Relaxed structures: P4/n SrBr2(001) on F-43m InP(100)

1 cell of SrBr2(001) on 8 of InP(100), with [010] along [001]; the film is strained by +1.5% and +1.5% in the plane and −1.2% along its normal. The learned potential PET-MAD placed the film on the substrate, for up to three pairs of terminations. DFT then relaxed up to 6 Å on each side of the interface, with the rest of the substrate held and the rest of the film rigid, and the same atoms of each slab alone.

The interface (60 Br, 64 In, 64 P and 30 Sr atoms), relaxed in r2SCAN+rVV10:
218
Lattice="8.3241 8.3241 0 -8.3241 8.3241 0 0 0 57.6" pbc="T T F"
In -0.001 0.005 6.996
In -4.163 4.167 6.996
In 4.161 4.167 6.996
In -0.001 8.329 6.996
P 0.001 2.387 7.203
P 0.001 5.946 7.201
P -4.161 6.549 7.203
P 4.163 6.549 7.203
P -4.161 10.108 7.201
P 4.163 10.108 7.201
P 0.001 10.711 7.203
P 0.001 14.27 7.201
In -2.08 6.242 8.756
In 2.078 6.242 8.757
In -6.242 10.404 8.756
In -2.084 10.405 8.757
In 2.082 10.404 8.756
In 6.24 10.405 8.757
In -2.08 14.566 8.756
In 2.078 14.567 8.757
P -2.088 4.161 10.244
P 2.088 4.16 10.245
P -6.25 8.323 10.244
P -2.074 8.322 10.245
P 2.074 8.323 10.244
P 6.25 8.322 10.245
P -2.088 12.485 10.244
P 2.088 12.485 10.245
In 0 0 11.708
In -4.162 4.162 11.708
In 0 4.162 11.708
In 4.162 4.162 11.708
In -4.162 8.324 11.708
In 0 8.324 11.708
In 4.162 8.324 11.708
In 0 12.486 11.708
P 0 2.081 13.179
P -4.162 6.243 13.179
P 0 6.243 13.179
P 4.162 6.243 13.179
P -4.162 10.405 13.179
P 0 10.405 13.179
P 4.162 10.405 13.179
P 0 14.567 13.179
In -2.081 2.081 14.651
In 2.081 2.081 14.651
In -6.243 6.243 14.651
In -2.081 6.243 14.651
In 2.081 6.243 14.651
In 6.243 6.243 14.651
In -2.081 10.405 14.651
In 2.081 10.405 14.651
P -2.081 4.162 16.122
P 2.081 4.162 16.122
P -6.243 8.324 16.122
P -2.081 8.324 16.122
P 2.081 8.324 16.122
P 6.243 8.324 16.122
P -2.081 12.486 16.122
P 2.081 12.486 16.122
In 0 0 17.594
In -4.162 4.162 17.594
In 0 4.162 17.594
In 4.162 4.162 17.594
In -4.162 8.324 17.594
In 0 8.324 17.594
In 4.162 8.324 17.594
In 0 12.486 17.594
P 0 2.081 19.065
P -4.162 6.243 19.065
P 0 6.243 19.065
P 4.162 6.243 19.065
P -4.162 10.405 19.065
P 0 10.405 19.065
P 4.162 10.405 19.065
P 0 14.567 19.065
In -2.081 2.081 20.537
In 2.081 2.081 20.537
In -6.243 6.243 20.537
In -2.081 6.243 20.537
In 2.081 6.243 20.537
In 6.243 6.243 20.537
In -2.081 10.405 20.537
In 2.081 10.405 20.537
P -2.081 4.162 22.008
P 2.081 4.162 22.008
P -6.243 8.324 22.008
P -2.081 8.324 22.008
P 2.081 8.324 22.008
P 6.243 8.324 22.008
P -2.081 12.486 22.008
P 2.081 12.486 22.008
In 0 0 23.48
In -4.162 4.162 23.48
In 0 4.162 23.48
In 4.162 4.162 23.48
In -4.162 8.324 23.48
In 0 8.324 23.48
In 4.162 8.324 23.48
In 0 12.486 23.48
P -0.031 2.077 24.941
P -4.125 10.408 24.919
P -0.03 10.433 24.942
P 4.188 10.381 24.915
P -0.08 6.243 24.972
P 4.147 6.248 24.978
P -4.097 6.255 24.962
P 0.007 14.552 24.961
In 2.086 10.393 26.334
In 1.997 6.175 26.428
In -6.183 6.326 26.393
In -6.228 10.397 26.353
In 6.228 10.394 26.447
In -2.091 10.491 26.464
In -2.074 14.537 26.45
In -2.095 6.251 26.597
P 2.491 12.451 27.841
P 2.4 4.104 27.861
P -6.628 8.346 27.888
P 1.679 8.38 27.91
P -2.367 4.053 28.025
P -1.902 8.485 28.018
In 4.027 8.303 28.136
P 6.427 8.258 28.08
P -2.239 12.539 28.159
In 0.166 12.664 28.409
In 0.051 3.923 28.505
In -4.299 8.539 28.518
Br 0.007 6.214 29.834
Br -4.532 10.582 30.494
Sr 3.91 12.313 30.618
Br 0.818 14.372 30.619
Br -0.013 2.076 30.723
Br -3.743 6.981 30.859
Sr 6.264 6.868 31.07
Sr -1.697 9.706 31.055
Br 4.731 9.41 32.025
Br 1.355 10.882 32.028
Sr 0.641 4.692 32.222
Sr -6.164 8.533 32.184
Br 3.347 6.029 32.291
Br -1.871 12.497 32.665
Br -0.296 7.611 32.755
Br -2.247 4.299 32.922
Br -0.451 15.88 33.649
Br -3.592 9.514 33.818
Br -5.336 6.08 33.93
Sr 2.314 8.557 34.065
Br 1.305 2.516 34.184
Sr 0.609 12.669 34.644
Sr -2.428 6.863 34.727
Sr 6.461 10.091 34.742
Sr 3.976 4.168 34.752
Br 1.32 5.978 35.603
Br 4.825 7.553 35.604
Br -0.255 9.484 35.602
Br 3.251 11.064 35.605
Br -1.88 4.36 36.505
Br -1.877 12.683 36.506
Br -0.262 1.16 37.41
Br -3.497 7.558 37.404
Br -5.076 11.063 37.406
Br 1.321 14.305 37.407
Sr 0.706 4.484 38.271
Sr 6.324 6.943 38.274
Sr -1.751 10.098 38.273
Sr 3.862 12.557 38.273
Sr -6.039 8.522 39.016
Br 3.284 6.056 39.248
Br -0.173 7.524 39.249
Br 4.744 9.517 39.25
Br 1.288 10.982 39.252
Br -1.877 4.356 40.005
Br -1.876 12.682 40.006
Br 1.29 2.66 40.761
Br -5.044 6.058 40.76
Br -3.577 9.519 40.761
Br -0.176 15.852 40.763
Sr 2.286 8.52 40.994
Sr -1.754 1.774 41.738
Sr 3.864 4.233 41.737
Sr -2.001 6.942 41.735
Sr 0.708 12.808 41.739
Br 1.32 5.978 42.603
Br 4.825 7.553 42.604
Br -0.255 9.484 42.602
Br 3.251 11.064 42.604
Br -1.88 4.36 43.505
Br -1.877 12.683 43.506
Br -0.262 1.16 44.41
Br -3.497 7.558 44.404
Br -5.076 11.063 44.406
Br 1.321 14.305 44.407
Sr 6.356 6.912 45.219
Sr -1.778 10.127 45.219
Sr 0.729 4.441 45.289
Sr 3.845 12.602 45.289
Br -0.135 7.516 45.946
Br 4.705 9.524 45.949
Sr -6.037 8.523 46.039
Br 3.313 6.026 46.118
Br 1.262 11.012 46.114
Br -1.872 12.683 46.98
Br -1.879 4.358 47.16
Br -0.195 15.829 47.749
Br 1.31 2.612 47.812
Br -5.066 6.103 47.811
Sr 2.289 8.519 47.819
Br -3.558 9.539 47.75
Sr -1.754 7.133 48.427
Sr 6.331 9.904 48.425
Sr 4.002 4.542 48.799
Sr 0.583 12.49 48.8
Br 1.068 6.008 49.314
Br 3.5 11.035 49.32
Br 4.713 7.496 49.375
Br -0.137 9.537 49.377
Br -1.87 12.69 50.621

The strained slab of P4/n SrBr2(001) alone (60 Br and 30 Sr atoms), relaxed in r2SCAN+rVV10:
90
Lattice="8.3241 8.3241 0 -8.3241 8.3241 0 0 0 34.56" pbc="T T F"
Br -4.956 9.878 6.665
Br 0.226 3.282 7.907
Br -1.815 8.134 7.911
Br -3.311 4.488 7.972
Br 1.718 6.923 7.964
Sr 3.174 4.005 8.484
Sr -4.771 7.425 8.485
Sr 0.591 9.752 8.859
Sr 6.143 9.991 8.857
Sr -0.796 5.709 9.466
Br 5.111 6.68 9.474
Br -8.1 8.189 9.534
Br -1.808 11.551 9.535
Br 1.622 13.057 9.473
Br 3.369 9.868 10.126
Br -4.956 9.875 10.304
Br 1.697 4.684 11.17
Br -3.288 6.734 11.166
Sr -0.793 14.034 11.245
Br -1.799 3.284 11.339
Br 0.209 8.128 11.333
Sr 3.286 7.267 11.997
Sr 3.451 12.476 11.995
Sr 0.813 1.64 12.066
Sr -2.402 9.78 12.066
Br -6.575 6.672 12.879
Br 6.563 8.246 12.878
Br 0.169 11.49 12.876
Br -3.337 13.065 12.877
Br -4.955 9.865 13.779
Br 3.368 9.868 13.78
Br 0.169 3.159 14.684
Br -3.333 4.742 14.681
Br 1.748 6.669 14.68
Br -1.757 8.248 14.678
Sr 3.494 4.127 15.545
Sr -5.082 7.283 15.547
Sr 5.952 9.745 15.548
Sr 0.784 9.994 15.547
Sr -0.792 5.707 16.29
Br 5.065 6.705 16.523
Br -8.122 8.165 16.524
Br -1.79 11.572 16.523
Br 1.667 13.033 16.526
Br -4.958 9.868 17.279
Br 3.367 9.869 17.28
Br -1.787 3.245 18.037
Br 1.669 4.71 18.035
Br -3.257 6.701 18.034
Br 0.204 8.168 18.035
Sr -0.795 14.031 18.268
Sr 0.783 1.667 19.012
Sr 3.242 7.285 19.011
Sr -2.372 9.744 19.009
Sr 3.493 12.453 19.013
Br -6.575 6.672 19.879
Br 6.563 8.246 19.878
Br 0.169 11.49 19.876
Br -3.337 13.065 19.877
Br -4.955 9.865 20.779
Br 3.368 9.868 20.78
Br 0.169 3.159 21.684
Br -3.333 4.742 21.681
Br 1.748 6.669 21.68
Br -1.757 8.248 21.678
Sr 5.921 9.777 22.493
Sr 0.813 9.967 22.494
Sr 3.45 4.15 22.564
Sr -5.037 7.266 22.563
Br -8.115 8.127 23.223
Br -1.798 11.61 23.22
Sr -0.792 5.708 23.313
Br 5.035 6.734 23.392
Br 1.698 13.008 23.388
Br 3.368 9.873 24.254
Br -4.957 9.866 24.434
Br -1.809 3.226 25.023
Br 0.224 8.188 25.024
Br 1.621 4.731 25.086
Br -3.212 6.679 25.085
Sr -0.795 14.034 25.093
Sr 0.589 1.427 25.699
Sr -2.182 9.991 25.701
Sr 3.552 7.423 26.073
Sr 3.175 12.328 26.074
Br -6.604 6.921 26.594
Br 6.505 8.134 26.649
Br -3.307 12.813 26.588
Br 0.223 11.608 26.651
Br 3.375 9.875 27.895

The interface (60 Br, 64 In, 64 P and 30 Sr atoms), relaxed in r2SCAN+rVV10:
218
Lattice="8.3241 8.3241 0 -8.3241 8.3241 0 0 0 60.48" pbc="T T F"
P 0.004 6.188 7.484
P -4.158 10.35 7.484
P 4.166 10.35 7.484
P 0.004 14.512 7.484
In -1.606 6.25 9.307
In 1.602 6.253 9.317
In -5.768 10.411 9.307
In -2.56 10.415 9.317
In 2.556 10.412 9.307
In 5.764 10.415 9.317
In -1.606 14.574 9.307
In 1.603 14.577 9.317
P -2.086 4.17 10.718
P 2.081 4.167 10.715
P -6.248 8.332 10.718
P -2.081 8.329 10.715
P 2.076 8.332 10.718
P 6.243 8.329 10.715
P -2.086 12.494 10.718
P 2.081 12.491 10.715
In -0.003 0.025 12.213
In -0.002 4.137 12.209
In -4.165 4.187 12.213
In 4.159 4.187 12.213
In -4.164 8.3 12.209
In -0.003 8.349 12.213
In 4.16 8.3 12.209
In -0.002 12.461 12.209
P 0 2.081 13.678
P -4.162 6.243 13.678
P 0 6.243 13.678
P 4.162 6.243 13.678
P -4.162 10.405 13.678
P 0 10.405 13.678
P 4.162 10.405 13.678
P 0 14.567 13.678
In -2.081 2.081 15.149
In 2.081 2.081 15.149
In -6.243 6.243 15.149
In -2.081 6.243 15.149
In 2.081 6.243 15.149
In 6.243 6.243 15.149
In -2.081 10.405 15.149
In 2.081 10.405 15.149
P -2.081 4.162 16.621
P 2.081 4.162 16.621
P -6.243 8.324 16.621
P -2.081 8.324 16.621
P 2.081 8.324 16.621
P 6.243 8.324 16.621
P -2.081 12.486 16.621
P 2.081 12.486 16.621
In 0 0 18.092
In -4.162 4.162 18.092
In 0 4.162 18.092
In 4.162 4.162 18.092
In -4.162 8.324 18.092
In 0 8.324 18.092
In 4.162 8.324 18.092
In 0 12.486 18.092
P 0 2.081 19.564
P -4.162 6.243 19.564
P 0 6.243 19.564
P 4.162 6.243 19.564
P -4.162 10.405 19.564
P 0 10.405 19.564
P 4.162 10.405 19.564
P 0 14.567 19.564
In -2.081 2.081 21.035
In 2.081 2.081 21.035
In -6.243 6.243 21.035
In -2.081 6.243 21.035
In 2.081 6.243 21.035
In 6.243 6.243 21.035
In -2.081 10.405 21.035
In 2.081 10.405 21.035
P -2.081 4.162 22.507
P 2.081 4.162 22.507
P -6.243 8.324 22.507
P -2.081 8.324 22.507
P 2.081 8.324 22.507
P 6.243 8.324 22.507
P -2.081 12.486 22.507
P 2.081 12.486 22.507
In 0 0 23.978
In -4.162 4.162 23.978
In 0 4.162 23.978
In 4.162 4.162 23.978
In -4.162 8.324 23.978
In 0 8.324 23.978
In 4.162 8.324 23.978
In 0 12.486 23.978
P 0 2.081 25.45
P -4.162 6.243 25.45
P 0 6.243 25.45
P 4.162 6.243 25.45
P -4.162 10.405 25.45
P 0 10.405 25.45
P 4.162 10.405 25.45
P 0 14.567 25.45
In -2.119 2.188 26.944
In 2.097 10.339 26.894
In -6.237 10.384 26.903
In -2.092 10.395 26.898
In 2.097 14.505 26.87
In -2.059 6.238 26.95
In 2.026 6.161 26.954
In 6.287 6.33 26.969
P -6.196 8.273 28.278
P 1.945 12.403 28.296
P -2.067 12.498 28.269
P -1.961 8.332 28.425
P 2.001 8.275 28.432
P 2.007 4.077 28.502
P 6.228 8.512 28.55
P -2.122 4.212 28.569
In 4.247 4.443 29.734
In -4.109 8.159 29.693
In -0.068 3.144 29.759
In -4.394 4.467 29.764
In 4.069 7.985 29.834
In 0.04 9.111 29.835
In -0.097 12.785 29.931
In 0.812 15.406 30.209
P 7.413 9.081 30.361
P -5.045 6.426 31.234
Br -4.553 10.489 31.315
P 4.83 6.221 31.387
Br 3.798 10.443 31.385
P -0.578 10.835 31.391
Br 0.214 3.638 32.474
Br 1.521 7.122 32.984
Br -2.137 8.041 33.173
Sr 5.877 9.009 33.169
Sr 3.302 4.524 33.425
Sr 0.694 9.965 33.861
Sr -5.014 7.368 34.019
Br -8.104 8.144 34.528
Sr -0.737 5.855 34.627
Br -1.759 11.628 34.745
Br 1.811 13.036 34.653
Br 5.084 6.599 34.887
Br 3.458 9.783 35.194
Br -5.011 10.102 35.229
Br -1.789 3.123 35.706
Br 1.668 4.757 36.173
Br -3.237 6.629 36.405
Br 0.192 8.214 36.429
Sr -0.733 14.003 36.44
Sr 0.735 1.735 37.047
Sr -2.427 9.835 37.12
Sr 3.542 12.349 37.093
Sr 3.213 7.325 37.155
Br -6.573 6.676 37.988
Br 6.565 8.25 37.988
Br 0.171 11.493 37.985
Br -3.335 13.069 37.986
Br -4.953 9.868 38.889
Br 3.37 9.872 38.89
Br 0.171 3.163 39.794
Br -3.331 4.745 39.791
Br 1.75 6.673 39.79
Br -1.755 8.252 39.788
Sr 3.496 4.131 40.655
Sr -5.08 7.287 40.657
Sr 5.954 9.749 40.658
Sr 0.786 9.997 40.656
Sr -0.79 5.71 41.399
Br 5.067 6.709 41.632
Br -8.12 8.168 41.634
Br -1.788 11.575 41.633
Br 1.669 13.037 41.636
Br -4.956 9.872 42.389
Br 3.369 9.873 42.39
Br -1.785 3.249 43.146
Br 1.671 4.714 43.144
Br -3.255 6.705 43.144
Br 0.206 8.171 43.144
Sr -0.793 14.035 43.377
Sr 0.785 1.671 44.122
Sr 3.244 7.289 44.121
Sr -2.37 9.748 44.119
Sr 3.495 12.457 44.123
Br -6.573 6.676 44.988
Br 6.565 8.25 44.987
Br 0.171 11.493 44.985
Br -3.335 13.069 44.986
Br -4.953 9.868 45.888
Br 3.37 9.872 45.889
Br 0.171 3.163 46.794
Br -3.331 4.745 46.791
Br 1.75 6.673 46.79
Br -1.755 8.252 46.788
Sr 5.923 9.78 47.602
Sr 0.815 9.97 47.603
Sr 3.453 4.153 47.673
Sr -5.035 7.27 47.673
Br -8.113 8.13 48.333
Br -1.796 11.614 48.329
Sr -0.79 5.712 48.423
Br 5.037 6.737 48.501
Br 1.7 13.011 48.498
Br 3.37 9.877 49.364
Br -4.955 9.87 49.543
Br -1.807 3.23 50.133
Br 0.226 8.191 50.134
Br 1.623 4.735 50.196
Br -3.21 6.683 50.194
Sr -0.793 14.038 50.203
Sr 0.592 1.431 50.809
Sr -2.18 9.995 50.811
Sr 3.554 7.427 51.182
Sr 3.177 12.331 51.184
Br -6.601 6.925 51.704
Br -3.305 12.817 51.698
Br 6.507 8.137 51.759
Br 0.225 11.612 51.76
Br 3.377 9.879 53.005
